Relaxed structures from a DFT study of a Si dangling bond (backed by three C) near the interface of SiO2 on the polar faces of 4H-SiC (model 3)

They can include metastable forms and reference structures, such as a clean host or a free molecule. Learned potentials proposed many of the starting structures, and made any amorphous part.

A reaction's end (C91H9O62Si119, charge +1), relaxed in r2SCAN:
281
Lattice="11.0972 0 0 -0.4268 11.089 0 -0.2774 0.1456 26.3739" pbc="T T T"
C 4.124 4.503 0.597
C 3.274 7.491 0.582
C 0.039 0.059 0.739
C 8.033 0.794 0.662
C 5.03 1.532 0.689
C 1.96 2.191 0.742
C 10.13 3.019 0.719
C 7.135 3.77 0.669
C 1.155 5.228 0.735
C 5.51 9.651 0.667
C 9.298 5.973 0.784
C 6.313 6.715 0.751
C 0.334 8.179 0.782
C 8.51 8.989 0.811
C 2.416 10.416 0.834
Si 3.717 2.759 1.222
Si 9.773 1.27 1.26
Si 6.739 2.033 1.297
Si 0.727 3.505 1.322
Si 8.849 4.249 1.309
Si 5.85 4.988 1.293
Si 2.867 5.746 1.254
Si 8.03 7.21 1.331
Si 5.013 7.947 1.289
Si 4.19 10.89 1.269
Si -0.104 6.463 1.356
Si 2.03 8.663 1.363
Si 10.23 9.453 1.394
Si 7.174 10.19 1.357
Si 1.626 0.551 1.609
C 9.73 1.282 3.191
C 6.728 2.027 3.191
C 3.723 2.767 3.157
C 0.747 3.505 3.22
C 8.855 4.243 3.208
C 5.86 4.986 3.187
C 2.885 5.736 3.171
C -0.096 6.465 3.244
C 8.017 7.222 3.222
C 5.011 7.946 3.19
C 7.166 10.168 3.233
C 4.17 10.893 3.19
C 2.04 8.671 3.254
C 10.178 9.431 3.276
C 1.615 0.549 3.402
Si 6.302 0.304 3.835
Si 8.44 2.515 3.824
Si 5.437 3.262 3.807
Si 2.459 4.007 3.816
Si 10.566 4.742 3.849
Si 7.577 5.481 3.826
Si 4.584 6.221 3.82
Si 6.724 8.437 3.836
Si 3.744 9.174 3.848
Si 3.346 1.054 3.872
Si 0.312 1.799 3.893
Si 1.611 6.949 3.861
Si 9.727 7.701 3.867
Si 0.769 9.891 3.932
Si 8.881 10.659 3.859
C 6.302 0.3 5.734
C 8.437 2.518 5.73
C 5.443 3.262 5.714
C 2.462 4.006 5.728
C 7.579 5.481 5.73
C 4.588 6.221 5.725
C 6.724 8.431 5.737
C 3.332 1.052 5.765
C 0.323 1.794 5.779
C 10.572 4.745 5.75
C 1.612 6.954 5.761
C 9.721 7.7 5.765
C 3.742 9.177 5.75
C 0.764 9.906 5.81
C 8.871 10.654 5.758
Si 6.724 2.029 6.338
Si 8.864 4.248 6.348
Si 5.867 4.989 6.34
Si 1.614 0.559 6.39
Si 9.716 1.292 6.371
Si 3.742 2.781 6.359
Si 0.757 3.52 6.376
Si 2.889 5.725 6.367
Si -0.095 6.469 6.38
Si 8.009 7.204 6.36
Si 5.016 7.939 6.362
Si 2.043 8.674 6.399
Si 10.147 9.421 6.397
Si 7.158 10.154 6.355
Si 4.173 10.898 6.37
C 6.72 2.025 8.23
C 8.87 4.253 8.24
C 5.865 4.989 8.237
C 7.157 10.146 8.248
C 1.609 0.561 8.291
C 9.72 1.29 8.255
C 3.734 2.78 8.25
C 0.759 3.52 8.276
C 2.886 5.727 8.269
C -0.09 6.478 8.281
C 8.016 7.206 8.257
C 5.013 7.935 8.26
C 2.037 8.678 8.295
C 10.15 9.426 8.294
C 4.163 10.894 8.258
Si 8.011 0.788 8.843
Si 7.156 3.758 8.831
Si 10.994 0.066 8.913
Si 5 1.538 8.857
Si 2.039 2.29 8.908
Si 10.144 3.014 8.874
Si 4.158 4.495 8.887
Si 1.183 5.244 8.91
Si 9.302 5.979 8.879
Si 6.308 6.713 8.865
Si 3.308 7.442 8.916
Si 0.332 8.2 8.936
Si 8.448 8.928 8.899
Si 5.446 9.661 8.873
Si 2.458 10.405 8.907
C 8.006 0.777 10.719
C 4.984 1.533 10.746
C 7.158 3.754 10.709
C -0.108 0.077 10.829
C 2.037 2.299 10.825
C 10.138 3.009 10.771
C 4.156 4.497 10.8
C 1.178 5.249 10.819
C 9.317 5.98 10.784
C 6.32 6.713 10.761
C 3.3 7.437 10.834
C 8.462 8.927 10.818
C 5.443 9.653 10.766
C 2.451 10.409 10.808
C 0.336 8.214 10.866
Si 6.712 2.012 11.253
Si 8.86 4.252 11.332
Si 5.887 4.983 11.325
Si 1.609 0.568 11.431
Si 9.671 1.295 11.403
Si 3.751 2.779 11.449
Si 0.735 3.528 11.416
Si 8.031 7.184 11.389
Si 5.022 7.923 11.388
Si 7.154 10.152 11.366
Si 4.165 10.889 11.383
Si 2.874 5.71 11.48
Si -0.083 6.484 11.468
Si 2.05 8.701 11.489
Si 10.161 9.456 11.496
C 6.695 1.971 13.062
C 8.872 4.221 13.193
C 5.851 4.943 13.175
C 7.14 10.161 13.243
C 1.609 0.606 13.319
C 9.628 1.286 13.338
C 0.695 3.536 13.302
C 8.106 7.376 13.28
C 5.038 7.88 13.266
C 4.18 10.876 13.273
C 3.76 2.769 13.442
C -0.067 6.495 13.397
C 2.08 8.725 13.431
C 2.872 5.682 13.45
C 10.192 9.514 13.466
Si 6.304 0.326 13.767
Si 0.246 1.807 13.849
Si 8.285 2.534 13.842
Si 6.718 8.456 13.83
Si 3.349 1.013 13.921
Si 5.567 3.2 13.875
Si 10.502 4.769 13.926
Si 4.633 6.142 13.896
H 7.874 6.557 14.022
Si 9.793 7.777 14.01
Si 3.849 9.156 13.97
Si 8.788 10.667 13.996
Si 2.373 3.925 14.056
Si 7.423 4.867 14.067
Si 1.657 7.001 14.052
Si 0.829 10.019 14.07
C 7.08 3.453 15.184
O 6.445 0.539 15.382
O 6.711 8.25 15.446
O 3.428 0.852 15.544
O 0.075 1.876 15.458
O 10.177 4.838 15.546
O 4.878 5.928 15.496
H 9.682 7.695 15.485
O 4.235 9.135 15.598
O 8.46 10.682 15.625
O 2.04 3.638 15.684
O 1.781 7.206 15.685
O 1.025 10.255 15.715
H 7.063 3.353 16.262
Si 1.002 2.647 16.536
Si 5.559 8.733 16.495
Si 7.112 11.098 16.456
Si 2.41 0.172 16.609
Si 10.506 4.887 17.135
Si 4.721 6.036 17.099
Si 1.871 6.759 17.245
O 1.701 1.447 17.34
O 6.314 9.937 17.274
O 7.906 1.197 17.462
O -0.011 3.425 17.525
O 0.6 5.865 17.498
O 3.183 5.869 17.494
O 5.233 7.524 17.511
O 5.526 4.847 17.804
O 2.743 10.535 17.816
O 9.32 5.507 18.043
O 1.838 7.855 18.425
Si 7.612 1.651 18.971
O 7.054 3.167 19
Si 5.744 4.09 19.221
O 10.518 7.657 19.422
Si 2.598 10.533 19.436
Si 9.633 6.282 19.469
O 4.484 3.165 19.633
O 6.536 0.668 19.691
Si 0.918 8.227 19.727
O 9.011 1.588 19.777
O 1.167 9.837 19.831
O 3.846 9.613 19.922
O 8.187 6.692 20.034
O 3.078 0.941 20.062
O 6.006 5.209 20.349
O 10.438 5.18 20.359
O 5.878 7.861 20.51
Si 3.86 2.178 20.772
Si 6.779 6.554 20.806
Si 4.784 8.928 21.051
O 1.362 7.63 21.173
Si 6.291 0.591 21.309
Si 9.068 1.684 21.387
O 5.04 1.537 21.68
O 2.934 3.05 21.758
O 9.417 3.189 21.811
Si 10.364 4.492 21.822
O 5.594 10.15 21.762
O 10.144 0.659 22.003
O 7.618 1.229 21.98
O 2.79 5.698 22.091
O 3.817 8.125 22.054
Si 2.469 7.274 22.304
O 0.699 4.129 22.447
O 7.107 6.391 22.385
Si 2.3 4.251 22.629
O 9.648 5.564 22.773
O 8.741 9.641 23.251
Si 8.265 6.001 23.436
Si 9.508 11.057 23.443
O 2.013 7.599 23.862
O -0.12 11.015 24.111
O 2.711 4.191 24.21
O 8.678 7.283 24.31
Si 8.063 8.744 24.418
O 9.038 0.838 24.46
O 7.784 4.912 24.5
O 6.456 8.618 24.519
O 5.287 4.143 24.601
O 7.143 2.433 24.656
O 3.963 9.118 24.68
O 5.967 11.106 24.656
O 4.081 6.413 24.752
Si 3.17 7.739 25.046
Si 3.923 4.83 25.102
Si 7.598 0.996 25.181
Si 6.764 3.882 25.189
Si 5.39 9.678 25.183
Si 0.828 0.395 25.556
O 1.367 1.97 25.696
O 8.545 9.446 25.786
O 1.751 10.55 25.783
H 4.76 1.66 25.964
H 9.885 3.189 25.994
H 0.824 5.368 26.01
H 6.054 6.86 26.029
H 9.057 6.135 26.069
H 0.055 8.336 26.058

A reaction's end (C91H9O62Si119, charge +1), relaxed in r2SCAN:
281
Lattice="11.0972 0 0 -0.4268 11.089 0 -0.2774 0.1456 26.3739" pbc="T T T"
C 4.124 4.498 0.597
C 3.275 7.485 0.573
C 0.04 0.052 0.731
C 8.034 0.789 0.657
C 5.029 1.525 0.681
C 1.961 2.183 0.735
C 10.13 3.011 0.71
C 7.132 3.764 0.662
C 1.155 5.22 0.728
C 6.313 6.708 0.744
C 5.51 9.646 0.66
C 9.297 5.965 0.775
C 0.333 8.171 0.774
C 8.51 8.983 0.804
C 2.416 10.409 0.825
Si 3.717 2.752 1.215
Si 2.866 5.74 1.247
Si 9.773 1.261 1.252
Si 6.738 2.027 1.289
Si 0.727 3.497 1.313
Si 8.847 4.24 1.298
Si 5.849 4.981 1.288
Si -0.105 6.454 1.346
Si 8.029 7.203 1.321
Si 5.013 7.941 1.278
Si 7.174 10.185 1.349
Si 4.19 10.883 1.26
Si 2.03 8.656 1.353
Si 10.23 9.445 1.384
Si 1.626 0.543 1.6
C 9.73 1.272 3.184
C 6.727 2.018 3.183
C 3.723 2.757 3.15
C 0.748 3.494 3.212
C 8.855 4.232 3.198
C 5.859 4.977 3.181
C 2.884 5.726 3.164
C -0.097 6.454 3.235
C 8.017 7.212 3.213
C 5.01 7.937 3.181
C 2.04 8.661 3.246
C 7.165 10.159 3.226
C 4.169 10.884 3.181
C 10.177 9.421 3.268
C 1.615 0.539 3.394
Si 6.3 0.295 3.826
Si 8.439 2.505 3.814
Si 5.437 3.251 3.8
Si 2.459 3.997 3.808
Si 10.565 4.729 3.837
Si 7.576 5.469 3.815
Si 4.584 6.211 3.812
Si 1.611 6.938 3.85
Si 6.723 8.427 3.825
Si 3.744 9.164 3.838
Si 8.88 10.648 3.849
Si 3.346 1.044 3.864
Si 0.312 1.789 3.884
Si 9.726 7.69 3.855
Si 0.768 9.881 3.922
C 6.3 0.289 5.726
C 8.436 2.505 5.72
C 5.443 3.248 5.707
C 2.463 3.993 5.72
C 10.572 4.729 5.739
C 7.578 5.465 5.718
C 4.587 6.21 5.717
C 1.612 6.942 5.749
C 6.722 8.42 5.727
C 3.743 9.167 5.741
C 3.332 1.038 5.757
C 0.322 1.781 5.771
C 9.72 7.686 5.756
C 0.762 9.893 5.804
C 8.869 10.64 5.752
Si 6.723 2.015 6.333
Si 8.864 4.234 6.34
Si 5.866 4.975 6.332
Si 8.005 7.187 6.34
Si 7.152 10.143 6.343
Si 1.615 0.548 6.378
Si 9.712 1.281 6.358
Si 3.743 2.767 6.354
Si 0.76 3.506 6.369
Si 2.889 5.712 6.359
Si -0.094 6.45 6.362
Si 5.015 7.928 6.355
Si 2.047 8.66 6.383
Si 10.144 9.407 6.381
Si 4.173 10.886 6.366
C 9.713 1.276 8.244
C 6.723 2.008 8.223
C 3.735 2.762 8.242
C 8.872 4.237 8.229
C 5.863 4.974 8.225
C 8.009 7.183 8.233
C 7.149 10.137 8.239
C 1.613 0.547 8.281
C 0.763 3.501 8.268
C 2.883 5.714 8.258
C -0.09 6.453 8.262
C 5.012 7.924 8.252
C 2.045 8.665 8.281
C 10.145 9.408 8.305
C 4.163 10.882 8.256
Si 7.155 3.743 8.827
Si 10.999 0.078 8.872
Si 8.007 0.776 8.853
Si 5.005 1.528 8.863
Si 2.045 2.275 8.912
Si 10.148 2.998 8.87
Si 4.154 4.479 8.878
Si 1.186 5.223 8.907
Si 9.297 5.964 8.869
Si 6.302 6.697 8.859
Si 3.313 7.425 8.915
Si 0.354 8.158 8.88
Si 8.407 8.896 8.855
Si 5.441 9.647 8.878
Si 2.462 10.393 8.903
C 8.006 0.76 10.732
C 4.995 1.525 10.749
C 7.161 3.744 10.693
C 6.316 6.705 10.741
C -0.108 0.068 10.83
C 2.043 2.269 10.826
C 10.149 2.975 10.755
C 4.143 4.481 10.773
C 1.173 5.23 10.814
C 9.314 5.97 10.761
C 3.297 7.427 10.831
C 0.352 8.176 10.842
C 8.423 8.885 10.804
C 5.45 9.642 10.77
C 2.455 10.394 10.801
Si 10.14 9.409 11.026
Si 6.72 2.015 11.282
Si 8.876 4.23 11.311
Si 5.871 4.973 11.304
Si 9.655 1.288 11.443
Si 0.741 3.499 11.417
Si 8.016 7.13 11.442
Si 5.026 7.91 11.395
Si 7.149 10.148 11.403
Si 4.172 10.883 11.386
Si 1.627 0.541 11.457
Si 3.762 2.772 11.462
Si 2.873 5.693 11.477
Si -0.1 6.448 11.473
Si 2.062 8.697 11.498
C 6.72 1.991 13.092
C 8.906 4.247 13.133
C 5.857 4.98 13.118
C 1.612 0.567 13.341
C 0.716 3.502 13.296
C 5.034 7.878 13.269
C 7.157 10.113 13.282
C 4.183 10.873 13.263
C 9.628 1.29 13.365
C 3.796 2.784 13.43
C 2.869 5.674 13.437
C -0.068 6.476 13.388
C 8.02 7.112 13.361
C 2.076 8.714 13.423
Si 6.304 0.334 13.774
Si 3.38 1.035 13.922
Si 0.256 1.783 13.867
Si 8.283 2.651 13.868
Si 5.647 3.295 13.888
Si 10.519 4.732 13.898
Si 7.531 5.255 13.884
Si 4.639 6.134 13.871
Si 6.739 8.357 13.864
Si 2.396 3.912 14.044
Si 1.652 6.988 14.036
Si 3.855 9.152 13.964
Si 9.687 7.583 14.125
Si 8.742 10.707 14.114
C 10.156 9.443 14.183
Si 0.878 9.995 14.177
C 7.159 3.724 15.111
H 10.13 9.453 15.291
O 6.315 0.575 15.387
O 3.5 0.936 15.546
O 0.142 1.827 15.483
O 10.226 4.753 15.525
O 4.883 5.933 15.478
O 6.71 8.296 15.491
H 9.575 7.249 15.562
O 4.209 9.132 15.595
O 2.063 3.643 15.673
O 1.764 7.21 15.664
O 8.329 10.855 15.713
O 1.218 10.258 15.787
H 7.158 3.719 16.196
Si 7.379 0.113 16.507
Si 1.053 2.644 16.543
Si 5.528 8.756 16.512
Si 2.551 0.23 16.648
Si 10.526 4.859 17.117
Si 4.72 6.034 17.079
Si 1.87 6.756 17.22
O 6.211 9.992 17.308
O 1.791 1.48 17.37
O 7.684 1.33 17.495
O 0.036 3.415 17.535
O 0.593 5.873 17.476
O 3.177 5.86 17.461
O 5.211 7.526 17.51
O 5.508 4.846 17.816
O 2.892 10.614 17.86
O 9.339 5.474 18.035
O 1.849 7.865 18.39
Si 7.515 1.712 19.035
O 7.026 3.244 19.175
Si 5.694 4.154 19.271
O 10.536 7.65 19.41
Si 9.65 6.27 19.451
Si 2.631 10.557 19.462
O 4.442 3.217 19.692
Si 0.936 8.244 19.694
O 6.451 0.715 19.756
O 8.948 1.562 19.773
O 1.178 9.86 19.77
O 8.196 6.667 20.015
O 3.834 9.604 19.981
O 3.096 0.946 20.13
O 10.457 5.186 20.363
O 5.91 5.33 20.351
O 5.961 7.972 20.526
Si 3.846 2.207 20.826
Si 6.787 6.611 20.797
O 1.404 7.677 21.148
Si 4.802 8.95 21.094
Si 6.252 0.633 21.379
Si 9.048 1.679 21.381
O 5.029 1.609 21.764
O 2.883 3.045 21.801
O 9.404 3.186 21.784
Si 10.347 4.489 21.819
O 5.539 10.198 21.84
O 10.136 0.661 21.991
O 7.613 1.234 22.016
O 2.748 5.69 22.089
O 3.873 8.065 22.066
Si 2.483 7.276 22.29
O 7.106 6.426 22.377
O 0.66 4.127 22.489
Si 2.259 4.256 22.654
O 9.621 5.556 22.766
O 8.742 9.642 23.244
Si 8.249 6.013 23.431
Si 9.509 11.059 23.431
O 2.022 7.606 23.848
O -0.117 11.013 24.098
O 2.681 4.209 24.233
O 8.684 7.286 24.311
Si 8.068 8.746 24.412
O 9.047 0.834 24.462
O 7.745 4.936 24.496
O 6.46 8.621 24.515
O 5.266 4.114 24.6
O 7.161 2.439 24.651
O 4.088 6.41 24.749
O 3.966 9.119 24.675
O 5.968 11.112 24.657
Si 3.175 7.736 25.033
Si 3.916 4.828 25.103
Si 7.605 0.997 25.175
Si 6.751 3.88 25.181
Si 5.392 9.68 25.175
Si 0.828 0.388 25.545
O 1.369 1.962 25.69
O 8.548 9.446 25.782
O 1.749 10.541 25.775
H 4.758 1.654 25.956
H 9.886 3.178 25.985
H 0.826 5.36 26.002
H 6.053 6.851 26.022
H 0.055 8.328 26.05
H 9.055 6.126 26.06

A reaction's end (C91H9O62Si119, charge +1), relaxed in r2SCAN:
281
Lattice="11.0972 0 0 -0.4268 11.089 0 -0.2774 0.1456 26.3739" pbc="T T T"
C 4.126 4.499 0.597
C 3.274 7.488 0.583
C 0.038 0.055 0.738
C 8.032 0.79 0.662
C 5.03 1.528 0.689
C 1.959 2.187 0.741
C 10.13 3.015 0.719
C 7.137 3.767 0.668
C 1.155 5.224 0.735
C 5.508 9.648 0.667
C 9.298 5.97 0.785
C 6.313 6.712 0.751
C 0.334 8.176 0.782
C 8.51 8.986 0.811
C 2.415 10.413 0.832
Si 3.717 2.755 1.221
Si 9.772 1.265 1.261
Si 6.739 2.03 1.296
Si 0.727 3.501 1.322
Si 8.85 4.245 1.31
Si 5.852 4.984 1.292
Si 2.867 5.742 1.253
Si 8.03 7.207 1.332
Si 5.013 7.944 1.289
Si 4.189 10.887 1.269
Si -0.104 6.459 1.356
Si 2.029 8.661 1.363
Si 10.229 9.449 1.394
Si 7.173 10.187 1.358
Si 1.625 0.547 1.608
C 9.73 1.278 3.192
C 6.728 2.024 3.19
C 3.723 2.763 3.155
C 0.747 3.501 3.22
C 8.856 4.239 3.208
C 5.861 4.983 3.186
C 2.885 5.733 3.17
C -0.096 6.462 3.244
C 8.018 7.219 3.222
C 5.011 7.944 3.191
C 7.166 10.165 3.233
C 4.17 10.89 3.19
C 2.04 8.668 3.254
C 10.178 9.428 3.276
C 1.615 0.546 3.401
Si 6.302 0.3 3.836
Si 8.441 2.511 3.825
Si 5.438 3.258 3.806
Si 2.459 4.003 3.814
Si 10.566 4.738 3.848
Si 7.578 5.478 3.825
Si 4.585 6.218 3.819
Si 6.725 8.434 3.837
Si 3.743 9.171 3.849
Si 3.345 1.05 3.872
Si 0.312 1.796 3.893
Si 1.611 6.946 3.859
Si 9.727 7.699 3.868
Si 0.768 9.888 3.934
Si 8.88 10.654 3.861
C 6.303 0.295 5.734
C 8.439 2.515 5.731
C 5.445 3.258 5.712
C 2.463 4.003 5.725
C 10.574 4.742 5.75
C 7.58 5.478 5.729
C 4.588 6.219 5.722
C 6.725 8.429 5.739
C 3.331 1.047 5.764
C 0.322 1.791 5.779
C 1.612 6.953 5.759
C 9.722 7.697 5.767
C 3.741 9.175 5.752
C 0.762 9.903 5.813
C 8.872 10.649 5.761
Si 6.726 2.023 6.338
Si 8.866 4.246 6.348
Si 5.867 4.986 6.336
Si 1.612 0.556 6.392
Si 9.715 1.286 6.374
Si 3.743 2.776 6.356
Si 0.76 3.517 6.373
Si 2.889 5.723 6.363
Si -0.094 6.467 6.378
Si 8.011 7.202 6.361
Si 5.017 7.938 6.361
Si 2.041 8.672 6.401
Si 10.146 9.417 6.405
Si 7.159 10.151 6.362
Si 4.174 10.896 6.371
C 6.724 2.02 8.226
C 3.735 2.776 8.244
C 8.874 4.252 8.241
C 5.865 4.989 8.229
C 1.605 0.558 8.293
C 9.719 1.281 8.257
C 0.763 3.516 8.272
C 2.885 5.727 8.264
C -0.087 6.476 8.282
C 8.019 7.204 8.257
C 5.014 7.936 8.256
C 2.035 8.678 8.302
C 10.149 9.419 8.309
C 7.16 10.142 8.257
C 4.165 10.894 8.259
Si 7.153 3.754 8.822
Si 10.991 0.06 8.927
Si 8.01 0.784 8.858
Si 5.006 1.54 8.859
Si 2.043 2.285 8.908
Si 10.148 3.002 8.866
Si 4.157 4.492 8.875
Si 1.184 5.24 8.9
Si 9.304 5.981 8.878
Si 6.311 6.715 8.862
Si 3.312 7.443 8.911
Si 0.33 8.194 8.942
Si 8.444 8.919 8.919
Si 5.447 9.661 8.877
Si 2.46 10.41 8.905
C 8.002 0.774 10.739
C 4.993 1.543 10.746
C 7.153 3.757 10.688
C 6.322 6.72 10.748
C -0.114 0.066 10.847
C 2.044 2.293 10.823
C 10.146 2.993 10.753
C 4.148 4.496 10.774
C 1.184 5.239 10.823
C 9.326 5.985 10.793
C 3.303 7.443 10.826
C 8.455 8.91 10.841
C 5.443 9.657 10.768
C 2.454 10.42 10.803
C 0.336 8.201 10.902
Si 6.717 2.025 11.278
Si 8.865 4.236 11.289
Si 5.875 4.991 11.3
Si 1.605 0.567 11.437
Si 9.665 1.294 11.431
Si 0.737 3.507 11.402
Si -0.068 6.459 11.432
Si 8.021 7.17 11.443
Si 5.028 7.928 11.387
Si 7.151 10.144 11.392
Si 4.173 10.904 11.381
Si 3.761 2.786 11.455
Si 2.887 5.713 11.458
Si 2.062 8.717 11.473
Si 10.142 9.444 11.524
C 6.702 2.007 13.091
C 8.856 4.245 13.106
C 5.853 4.997 13.119
C 1.603 0.608 13.326
C 0.702 3.526 13.289
C 5.025 7.897 13.267
C 7.136 10.121 13.272
C 4.194 10.914 13.264
C 9.609 1.315 13.371
C 3.785 2.801 13.436
C 2.875 5.698 13.418
C 8.02 7.122 13.375
C 2.101 8.787 13.398
C -0.072 6.509 13.522
C 10.15 9.481 13.493
Si 6.321 0.349 13.78
Si 3.361 1.044 13.918
Si 0.239 1.799 13.865
Si 8.254 2.648 13.87
Si 5.636 3.312 13.888
Si 10.43 4.634 13.878
Si 7.518 5.272 13.893
Si 4.647 6.151 13.867
Si 6.729 8.366 13.86
Si 2.393 3.935 14.032
Si 1.82 7.1 14.034
Si 3.879 9.208 13.957
Si 8.767 10.68 14.016
Si 9.658 7.746 14.064
Si 0.805 10.024 14.076
H 0.213 6.19 14.554
C 7.148 3.735 15.113
O 6.45 0.57 15.396
O 3.431 0.857 15.539
O 0.112 1.915 15.479
O 10.096 4.697 15.498
O 4.833 5.923 15.477
H 9.649 7.696 15.544
O 6.683 8.236 15.485
O 1.988 7.329 15.648
O 4.237 9.202 15.583
O 8.45 10.677 15.648
O 2.084 3.667 15.66
O 1.017 10.264 15.718
H 7.148 3.725 16.198
Si 1.068 2.683 16.533
Si 5.525 8.75 16.504
Si 7.1 11.106 16.472
Si 2.416 0.178 16.603
Si 10.498 4.896 17.066
Si 4.664 6.028 17.078
O 0.483 6.053 17.126
Si 1.879 6.789 17.186
O 1.74 1.471 17.343
O 6.289 9.947 17.287
O 7.909 1.202 17.477
O 0.129 3.533 17.539
O 3.118 5.807 17.469
O 5.12 7.537 17.494
O 5.485 4.869 17.815
O 2.727 10.517 17.811
O 9.348 5.462 18.042
O 1.828 7.792 18.44
Si 7.595 1.67 18.974
O 7.023 3.18 18.998
Si 5.707 4.093 19.219
O 10.515 7.606 19.421
Si 2.585 10.511 19.431
Si 9.625 6.235 19.473
O 4.453 3.154 19.627
O 6.527 0.676 19.694
Si 0.908 8.193 19.732
O 8.991 1.627 19.792
O 1.156 9.804 19.816
O 3.834 9.591 19.915
O 8.171 6.636 20.019
O 3.062 0.917 20.064
O 10.439 5.139 20.361
O 5.965 5.201 20.363
O 5.884 7.856 20.505
Si 3.838 2.162 20.768
Si 6.764 6.534 20.805
Si 4.78 8.915 21.044
O 1.353 7.611 21.182
Si 6.276 0.588 21.309
Si 9.047 1.69 21.403
O 5.021 1.53 21.678
O 2.91 3.032 21.755
Si 10.359 4.48 21.84
O 5.58 10.144 21.753
O 9.399 3.186 21.858
O 10.127 0.655 21.999
O 7.6 1.223 21.99
O 3.817 8.105 22.046
O 2.783 5.681 22.095
Si 2.468 7.259 22.308
O 7.103 6.382 22.382
O 0.69 4.119 22.471
Si 2.294 4.235 22.636
O 9.651 5.584 22.76
O 8.74 9.634 23.252
Si 8.264 5.997 23.433
Si 9.504 11.053 23.441
O 2.012 7.592 23.863
O -0.123 11.017 24.107
O 2.719 4.176 24.213
O 8.668 7.277 24.314
Si 8.058 8.741 24.418
O 9.034 0.833 24.459
O 7.8 4.896 24.492
O 6.452 8.615 24.517
O 5.295 4.152 24.598
O 7.136 2.426 24.658
O 3.959 9.114 24.678
O 5.963 11.101 24.656
O 4.077 6.41 24.751
Si 3.168 7.735 25.047
Si 3.926 4.826 25.103
Si 7.594 0.99 25.181
Si 6.769 3.879 25.188
Si 5.386 9.674 25.183
Si 0.825 0.392 25.554
O 1.365 1.967 25.696
O 8.541 9.442 25.786
O 1.748 10.547 25.781
H 4.76 1.656 25.963
H 9.885 3.185 25.994
H 0.824 5.365 26.009
H 6.054 6.858 26.029
H 9.057 6.131 26.07
H 0.057 8.333 26.058
